Relaxed crystal structures

CuIn4O3(OH)9 (P1), relaxed in r2SCAN+rVV10:
{"group": "P1", "cell": {"a": 6.847, "b": 6.856, "c": 6.847, "alpha": 109.36, "beta": 110, "gamma": 110.01}, "sites": [["In", "1a", 0.5, 0.5, 0.5], ["In", "1a", 0.4988, -0.0221, -0.0224], ["In", "1a", -0.0088, 0.4913, -0.0199], ["In", "1a", -0.0085, -0.0117, 0.4747], ["Cu", "1a", 0.4944, 0.4918, -0.0213], ["O", "1a", 0.4539, 0.2997, 0.1274], ["O", "1a", 0.5043, 0.6599, 0.8245], ["O", "1a", 0.1565, 0.3129, 0.8182], ["O", "1a", 0.8254, 0.6515, 0.1501], ["O", "1a", 0.1659, 0.4793, 0.3005], ["O", "1a", 0.8269, 0.4972, 0.6538], ["O", "1a", 0.8274, 0.1564, 0.3096], ["O", "1a", 0.164, 0.8312, 0.6557], ["O", "1a", 0.3154, 0.1569, 0.4669], ["O", "1a", 0.6727, 0.8219, 0.4935], ["O", "1a", 0.3209, 0.8295, 0.1455], ["O", "1a", 0.6646, 0.1493, 0.8165], ["H", "1a", 0.2771, 0.2291, 0.0258], ["H", "1a", 0.0388, 0.3517, 0.2987], ["H", "1a", 0.9545, 0.6315, 0.6625], ["H", "1a", 0.8242, 0.2756, 0.4373], ["H", "1a", 0.1638, 0.71, 0.5276], ["H", "1a", 0.3077, 0.0322, 0.333], ["H", "1a", 0.6836, 0.9502, 0.6269], ["H", "1a", 0.446, 0.8268, 0.2693], ["H", "1a", 0.5352, 0.1476, 0.6926]]}

AgIn2O2(OH)4 (P-1), relaxed in r2SCAN+rVV10:
{"group": "P-1", "cell": {"a": 6.812, "b": 6.87, "c": 6.89, "alpha": 109.58, "beta": 110.32, "gamma": 107.8}, "sites": [["Ag", "1a", 0, 0, 0], ["Ag", "1f", 0.5, 0, 0.5], ["In", "1b", 0, 0, 0.5], ["In", "1c", 0, 0.5, 0], ["In", "1d", 0.5, 0, 0], ["In", "1h", 0.5, 0.5, 0.5], ["O", "2i", 0.0289, 0.8331, 0.1925], ["O", "2i", 0.1691, 0.5047, 0.3356], ["O", "2i", 0.1762, 0.8436, 0.6675], ["O", "2i", 0.33, 0.6705, 0.0018], ["O", "2i", 0.3352, 0.3137, 0.6476], ["O", "2i", 0.3594, 0.1665, 0.1917], ["H", "2i", 0.0453, 0.3782, 0.3299], ["H", "2i", 0.1774, 0.7183, 0.5432], ["H", "2i", 0.3241, 0.5477, 0.871], ["H", "2i", 0.4605, 0.3253, 0.7862]]}

TlInO4H2 (R-3m), relaxed in r2SCAN+rVV10:
{"group": "R-3m", "cell": {"a": 3.376, "c": 27.389}, "sites": [["In", "3a", 0, 0, 0], ["Tl", "3b", 0, 0, 0.5], ["O", "6c", 0, 0, 0.2082], ["O", "6c", 0, 0, 0.2961], ["H", "6c", 0, 0, 0.2528]]}

Tl3In2O5(OH)5 (Pmn21), relaxed in r2SCAN+rVV10:
{"group": "Pmn2_1", "cell": {"a": 3.37, "b": 23.363, "c": 5.408}, "sites": [["In", "2a", 0, 0.0428, 0], ["Tl", "2a", 0, 0.2449, 0.0012], ["In", "2a", 0, 0.4475, 0.0007], ["Tl", "2a", 0, 0.6419, 0.0019], ["Tl", "2a", 0, 0.8479, 0.0017], ["O", "2a", 0, 0.0048, 0.3595], ["O", "2a", 0, 0.2051, 0.3755], ["O", "2a", 0, 0.4094, 0.3588], ["O", "2a", 0, 0.6009, 0.3738], ["O", "2a", 0, 0.8081, 0.3758], ["O", "2a", 0, 0.0924, 0.6465], ["O", "2a", 0, 0.2979, 0.6359], ["O", "2a", 0, 0.4968, 0.6434], ["O", "2a", 0, 0.6947, 0.6347], ["O", "2a", 0, 0.9013, 0.6308], ["H", "2a", 0, 0.0587, 0.525], ["H", "2a", 0, 0.2629, 0.524], ["H", "2a", 0, 0.4622, 0.5272], ["H", "2a", 0, 0.6597, 0.5228], ["H", "2a", 0, 0.8654, 0.5246]]}

InRhO2(OH)2 (Pm), relaxed in r2SCAN+rVV10:
{"group": "Pm", "cell": {"a": 5.128, "b": 3.194, "c": 4.413, "beta": 89.98}, "sites": [["In", "1a", 0, 0, 0.98], ["Rh", "1b", 0.5025, 0.5, 0.5078], ["O", "1a", 0.3719, 0, 0.2468], ["O", "1a", 0.6251, 0, 0.761], ["O", "1b", 0.8554, 0.5, 0.2773], ["O", "1b", 0.153, 0.5, 0.7217], ["H", "1a", 0.483, 0, 0.0485], ["H", "1b", 0.9847, 0.5, 0.4613]]}

Tl3In2O5(OH)5 (Pmn21), relaxed in r2SCAN+rVV10:
{"group": "Pmn2_1", "cell": {"a": 3.368, "b": 4.654, "c": 27.165}, "sites": [["Tl", "2a", 0, 0.2253, 0], ["In", "2a", 0, 0.2276, 0.2022], ["Tl", "2a", 0, 0.2233, 0.3968], ["Tl", "2a", 0, 0.2241, 0.6033], ["In", "2a", 0, 0.2241, 0.7972], ["O", "2a", 0, 0.0326, 0.0753], ["O", "2a", 0, 0.0226, 0.2721], ["O", "2a", 0, 0.0333, 0.4725], ["O", "2a", 0, 0.0175, 0.6771], ["O", "2a", 0, 0.0349, 0.8689], ["O", "2a", 0, 0.4734, 0.132], ["O", "2a", 0, 0.4955, 0.3232], ["O", "2a", 0, 0.4793, 0.5285], ["O", "2a", 0, 0.485, 0.728], ["O", "2a", 0, 0.4815, 0.9252], ["H", "2a", 0, 0.3041, 0.1079], ["H", "2a", 0, 0.3147, 0.3022], ["H", "2a", 0, 0.306, 0.5054], ["H", "2a", 0, 0.3081, 0.7057], ["H", "2a", 0, 0.3086, 0.9022]]}

Tl3In2O5(OH)5 (Pm), relaxed in r2SCAN+rVV10:
{"group": "Pm", "cell": {"a": 7.137, "b": 3.37, "c": 23.328, "beta": 130.6}, "sites": [["Tl", "1a", 0, 0, 0.9952], ["Tl", "1a", 0.0138, 0, 0.2001], ["Tl", "1a", 0.0259, 0, 0.4048], ["In", "1a", 0.0262, 0, 0.6038], ["In", "1a", 0.0073, 0, 0.7967], ["Tl", "1b", 0.502, 0.5, 0.0058], ["Tl", "1b", 0.5151, 0.5, 0.2103], ["Tl", "1b", 0.5295, 0.5, 0.4152], ["In", "1b", 0.5239, 0.5, 0.6133], ["In", "1b", 0.5033, 0.5, 0.8062], ["O", "1a", 0.371, 0, 0.1224], ["O", "1a", 0.3844, 0, 0.3272], ["O", "1a", 0.3982, 0, 0.5323], ["O", "1a", 0.3758, 0, 0.7236], ["O", "1a", 0.356, 0, 0.9161], ["O", "1a", 0.6381, 0, 0.0851], ["O", "1a", 0.6506, 0, 0.2898], ["O", "1a", 0.6695, 0, 0.4949], ["O", "1a", 0.6542, 0, 0.6873], ["O", "1a", 0.6296, 0, 0.8795], ["O", "1b", 0.8674, 0.5, 0.0283], ["O", "1b", 0.8836, 0.5, 0.2338], ["O", "1b", 0.8991, 0.5, 0.4393], ["O", "1b", 0.883, 0.5, 0.6316], ["O", "1b", 0.8594, 0.5, 0.8237], ["O", "1b", 0.139, 0.5, 0.1725], ["O", "1b", 0.1545, 0.5, 0.3781], ["O", "1b", 0.1657, 0.5, 0.5831], ["O", "1b", 0.1474, 0.5, 0.7765], ["O", "1b", 0.1296, 0.5, 0.969], ["H", "1a", 0.4837, 0, 0.1097], ["H", "1a", 0.4971, 0, 0.3145], ["H", "1a", 0.5097, 0, 0.5195], ["H", "1a", 0.4914, 0, 0.7122], ["H", "1a", 0.4719, 0, 0.9046], ["H", "1b", 0.9825, 0.5, 0.086], ["H", "1b", 0.9985, 0.5, 0.2914], ["H", "1b", 0.0126, 0.5, 0.4975], ["H", "1b", 0.9929, 0.5, 0.689], ["H", "1b", 0.9716, 0.5, 0.8807]]}

Tl3In2O5(OH)5 (Pnma), relaxed in r2SCAN+rVV10:
{"group": "Pbnm", "cell": {"a": 4.847, "b": 10.782, "c": 16.978}, "sites": [["Tl", "4c", 0.0917, 0.8587, 0.25], ["In", "8d", 0.0753, 0.8596, 0.0489], ["Tl", "8d", 0.089, 0.8553, 0.8526], ["O", "4c", 0.6466, 0.1834, 0.25], ["O", "8d", 0.6517, 0.1888, 0.0449], ["O", "8d", 0.658, 0.1821, 0.8549], ["O", "4c", 0.1815, 0.0664, 0.25], ["O", "8d", 0.1871, 0.0597, 0.0456], ["O", "8d", 0.1847, 0.0657, 0.8547], ["H", "4c", 0.3766, 0.0993, 0.25], ["H", "8d", 0.3776, 0.0957, 0.0462], ["H", "8d", 0.3801, 0.0969, 0.8544]]}

Tl3In2O5(OH)5 (Pmn21), relaxed in r2SCAN+rVV10:
{"group": "Pmn2_1", "cell": {"a": 16.924, "b": 4.658, "c": 5.4}, "sites": [["Tl", "2a", 0, 0.2218, 0], ["In", "4b", 0.2012, 0.2302, 0.01], ["Tl", "4b", 0.3973, 0.2192, 0.0041], ["O", "2a", 0, 0.0348, 0.3756], ["O", "4b", 0.2049, 0.028, 0.3668], ["O", "4b", 0.3952, 0.024, 0.3782], ["O", "2a", 0, 0.4895, 0.6406], ["O", "4b", 0.2047, 0.4784, 0.6512], ["O", "4b", 0.3955, 0.4869, 0.6389], ["H", "2a", 0, 0.315, 0.5256], ["H", "4b", 0.2044, 0.3066, 0.5349], ["H", "4b", 0.3956, 0.3096, 0.5281]]}
